Relaxed structures: Ama2 Sr2GeSe4(010) on P42/mnm GeO2(100)

1 cell of Sr2GeSe4(010) on 6 of GeO2(100), with [001] along [01-2]; the film is strained by +4.1% and −4.8% in the plane and +0.8% along its normal. The learned potential PET-MAD placed the film on the substrate, for up to three pairs of terminations. DFT then relaxed up to 6 Å on each side of the interface, with the rest of the substrate held and the rest of the film rigid, and the same atoms of each slab alone.

The strained slab of Ama2 Sr2GeSe4(010) alone (8 Ge, 32 Se and 16 Sr atoms), relaxed in r2SCAN+rVV10:
56
Lattice="5.7505 4.3996 0 -5.7505 8.7991 0 0 0 33.6" pbc="T T F"
Sr 0.16 3.639 6.746
Se 0.175 0.597 6.912
Se -0.698 6.522 6.856
Sr 1.288 8.411 8.274
Se -1.097 10.314 8.284
Ge 4.633 3.87 8.515
Se 2.336 4.456 8.589
Ge -1.441 5.969 9.052
Se -1.525 3.579 9.162
Se -3.57 6.819 9.344
Sr -3.819 10.093 9.443
Se 5.34 4.449 10.711
Se -0.03 6.991 10.678
Sr 2.76 5.784 11.474
Sr 0.018 10.328 11.568
Se 2.889 2.562 12.241
Se 2.464 8.712 12.285
Sr -1.301 6.119 13.499
Se -0.61 2.343 13.806
Se -4.174 7.916 13.812
Ge 1.572 1.5 13.884
Ge 1.571 8.1 14.398
Se 1.578 5.717 14.47
Se -0.612 8.938 14.48
Sr 4.448 3.921 14.78
Se 2.467 2.109 15.999
Se -2.86 4.762 16.04
Sr -0.061 3.588 16.775
Sr -2.94 7.981 16.826
Se 0.014 0.362 17.561
Se -0.411 6.512 17.605
Sr 1.574 8.319 18.82
Se 2.265 4.542 19.126
Se -1.299 10.116 19.132
Ge 4.448 3.7 19.204
Ge -1.304 5.9 19.718
Se -1.297 3.518 19.79
Se -3.488 6.739 19.8
Sr 1.572 1.722 20.1
Se 5.342 4.309 21.319
Se 0.015 6.962 21.36
Sr 2.899 5.939 22.028
Sr -0.12 10.176 22.13
Se 2.841 2.596 22.917
Se 2.456 8.849 22.891
Sr -0.935 5.688 24.127
Se -0.686 2.429 24.247
Se -4.405 7.988 24.443
Ge 1.437 1.574 24.542
Se -0.536 8.842 25.011
Ge 1.757 8.262 25.086
Sr 4.154 4.025 25.31
Se 1.769 5.912 25.32
Se 2.191 2.11 26.736
Se -2.692 4.98 26.673
Sr -2.7 8.02 26.845
